Relaxed surfaces of ZrIrNi (Imma)

Miller indices refer to the conventional cell with roughly a = 4.9 Å, b = 5.2 Å, c = 7.1 Å. A slab's termination, or an adsorbate's site, needn't be the most stable one. Unless it was free, the lattice is the bulk crystal's, which may come from another functional.

A (101) slab (6 Ir, 6 Ni and 6 Zr atoms), relaxed in RPBE with the first 9 atoms held:
18
Lattice="5.1164 0 0 -2.3367 4.5516 0 0 0 25.6726" pbc="T T F"
Ni 2.5 0.035 6.36
Ir 5.031 0.027 6.428
Ir 1.326 2.339 6.428
Zr -1.155 2.268 7.579
Ni 1.368 0.727 8.331
Zr 1.494 3.774 8.785
Ni 0.177 1.454 10.322
Ir 2.735 1.454 10.322
Ir -0.991 3.73 10.322
Zr 1.621 3.697 11.874
Ni -0.995 2.17 12.356
Zr 1.436 0.685 12.807
Ni 2.865 2.937 14.334
Ir 4.025 0.652 14.45
Ir 0.311 2.949 14.45
Zr 1.477 0.66 15.785
Ni 1.817 3.577 16.49
Zr -1.048 2.202 16.74

A (101) slab (6 Ir, 6 Ni and 6 Zr atoms), relaxed in RPBE with the first 9 atoms held:
18
Lattice="5.1164 0 0 -2.3367 4.5516 0 0 0 25.6726" pbc="T T F"
Zr -1.045 2.201 6.43
Ni 1.814 3.579 6.676
Zr 1.484 0.656 7.362
Ir 4.034 0.647 8.725
Ir 0.32 2.943 8.725
Ni 2.872 2.933 8.82
Zr 1.463 0.669 10.322
Ni -1.014 2.181 10.815
Zr 1.626 3.694 11.307
Ni 0.18 1.452 12.829
Ir 2.742 1.459 12.848
Ir -0.992 3.722 12.848
Zr 1.493 3.775 14.384
Ni 1.362 0.73 14.834
Zr -1.157 2.269 15.591
Ir 5.03 0.029 16.74
Ir 1.325 2.339 16.74
Ni 2.498 0.037 16.806

A (101) slab with H added as an adsorbate (1 H, 18 Ir, 18 Ni and 18 Zr atoms), relaxed in RPBE with the first 27 atoms held:
55
Lattice="-7.4531 4.5516 0 -0.443 -9.1033 0 0 0 25.6726" pbc="T T F"
Ir -4.233 -6.764 6.428
Ni -5.396 -4.516 6.36
Ir -2.865 -4.524 6.428
Ni -0.28 -4.516 6.36
Ir -6.57 -2.213 6.428
Ir -1.453 -2.213 6.428
Ir -5.202 0.027 6.428
Ni -2.616 0.035 6.36
Ir -0.085 0.027 6.428
Zr -1.598 -6.835 7.579
Zr -3.935 -2.284 7.579
Zr -6.272 2.268 7.579
Ni -6.528 -3.825 8.331
Ni -1.412 -3.825 8.331
Ni -3.749 0.727 8.331
Zr -4.065 -5.329 8.785
Zr -6.402 -0.777 8.785
Zr -1.285 -0.777 8.785
Ir -1.434 -5.373 10.322
Ni -7.719 -3.097 10.322
Ir -5.161 -3.097 10.322
Ni -2.603 -3.097 10.322
Ir -3.771 -0.822 10.322
Ir -7.498 1.454 10.322
Ni -4.939 1.454 10.322
Ir -2.381 1.454 10.322
Ir -6.108 3.73 10.322
Zr -6.324 -0.878 11.845
Zr -3.943 -5.471 11.893
Zr -1.144 -0.82 11.871
Ni -1.45 -6.938 12.357
Ni -3.761 -2.35 12.363
Ni -6.09 2.207 12.358
Zr -6.424 -3.858 12.827
Zr -1.358 -3.843 12.788
Zr -3.738 0.599 12.828
Ni -2.691 -6.159 14.343
Ni -5.044 -1.604 14.347
Ir -6.337 0.584 14.344
Ni -7.371 2.938 14.319
Ir -4.009 -3.953 14.381
Ir -1.202 0.598 14.404
Ir -7.581 -1.744 14.479
Ir -2.486 -1.718 14.554
Ir -4.816 2.806 14.56
Zr -1.414 -3.933 15.783
Zr -3.542 0.71 15.835
Zr -6.498 -4.094 15.858
Ni -3.663 -5.456 16.503
Ni -0.953 -0.994 16.511
Ni -6.184 -0.898 16.47
Zr -3.969 -2.346 16.73
Zr -6.237 1.95 16.741
Zr -1.376 -6.847 16.761
H -7.107 3.901 17.485

A (101) slab with H added as an adsorbate (1 H, 18 Ir, 18 Ni and 18 Zr atoms), relaxed in RPBE with the first 27 atoms held:
55
Lattice="-7.4531 4.5516 0 -0.443 -9.1033 0 0 0 25.6726" pbc="T T F"
Ir -4.233 -6.764 6.428
Ni -5.396 -4.516 6.36
Ir -2.865 -4.524 6.428
Ni -0.28 -4.516 6.36
Ir -6.57 -2.213 6.428
Ir -1.453 -2.213 6.428
Ir -5.202 0.027 6.428
Ni -2.616 0.035 6.36
Ir -0.085 0.027 6.428
Zr -1.598 -6.835 7.579
Zr -3.935 -2.284 7.579
Zr -6.272 2.268 7.579
Ni -6.528 -3.825 8.331
Ni -1.412 -3.825 8.331
Ni -3.749 0.727 8.331
Zr -4.065 -5.329 8.785
Zr -6.402 -0.777 8.785
Zr -1.285 -0.777 8.785
Ir -1.434 -5.373 10.322
Ni -7.719 -3.097 10.322
Ir -5.161 -3.097 10.322
Ni -2.603 -3.097 10.322
Ir -3.771 -0.822 10.322
Ir -7.498 1.454 10.322
Ni -4.939 1.454 10.322
Ir -2.381 1.454 10.322
Ir -6.108 3.73 10.322
Zr -3.941 -5.449 11.881
Zr -6.296 -0.842 11.858
Zr -1.121 -0.833 11.881
Ni -3.791 -2.372 12.35
Ni -1.448 -6.959 12.36
Ni -6.093 2.19 12.36
Zr -1.357 -3.858 12.791
Zr -6.42 -3.824 12.82
Zr -3.7 0.631 12.82
Ni -2.702 -6.174 14.335
Ni -5.047 -1.605 14.338
Ni -7.364 2.947 14.335
Ir -3.88 -3.893 14.427
Ir -7.59 -1.592 14.434
Ir -2.479 -1.597 14.427
Ir -6.22 0.652 14.434
Ir -1.086 0.663 14.5
Ir -4.813 2.939 14.5
Zr -6.446 -4.027 15.799
Zr -1.363 -3.854 15.767
Zr -3.531 0.746 15.799
Ni -3.673 -5.459 16.498
Ni -0.991 -1.067 16.498
Ni -6.151 -0.93 16.504
Zr -1.377 -6.81 16.745
Zr -3.915 -2.296 16.719
Zr -6.193 2.06 16.745
H -5.531 -1.309 17.889

A (101) slab (18 Ir, 18 Ni and 18 Zr atoms), relaxed in RPBE with the first 27 atoms held:
54
Lattice="-7.4531 4.5516 0 -0.443 -9.1033 0 0 0 25.6726" pbc="T T F"
Ir -4.233 -6.764 6.428
Ni -5.396 -4.516 6.36
Ir -2.865 -4.524 6.428
Ni -0.28 -4.516 6.36
Ir -6.57 -2.213 6.428
Ir -1.453 -2.213 6.428
Ir -5.202 0.027 6.428
Ni -2.616 0.035 6.36
Ir -0.085 0.027 6.428
Zr -1.598 -6.835 7.579
Zr -3.935 -2.284 7.579
Zr -6.272 2.268 7.579
Ni -6.528 -3.825 8.331
Ni -1.412 -3.825 8.331
Ni -3.749 0.727 8.331
Zr -4.065 -5.329 8.785
Zr -6.402 -0.777 8.785
Zr -1.285 -0.777 8.785
Ir -1.434 -5.373 10.322
Ni -7.719 -3.097 10.322
Ir -5.161 -3.097 10.322
Ni -2.603 -3.097 10.322
Ir -3.771 -0.822 10.322
Ir -7.498 1.454 10.322
Ni -4.939 1.454 10.322
Ir -2.381 1.454 10.322
Ir -6.108 3.73 10.322
Zr -6.305 -0.855 11.847
Zr -3.945 -5.453 11.886
Zr -1.148 -0.837 11.873
Ni -1.452 -6.943 12.36
Ni -3.78 -2.36 12.355
Ni -6.092 2.211 12.359
Zr -1.355 -3.864 12.796
Zr -6.433 -3.85 12.816
Zr -3.716 0.626 12.833
Ni -2.695 -6.154 14.337
Ni -5.043 -1.594 14.347
Ni -7.36 2.953 14.336
Ir -3.982 -3.94 14.387
Ir -6.311 0.606 14.353
Ir -1.186 0.618 14.432
Ir -7.588 -1.697 14.467
Ir -2.479 -1.698 14.495
Ir -4.806 2.834 14.547
Zr -6.49 -4.047 15.808
Zr -1.387 -3.899 15.785
Zr -3.549 0.711 15.84
Ni -3.668 -5.457 16.505
Ni -0.955 -1.008 16.502
Ni -6.168 -0.884 16.47
Zr -3.951 -2.34 16.711
Zr -1.376 -6.837 16.773
Zr -6.212 2.014 16.756
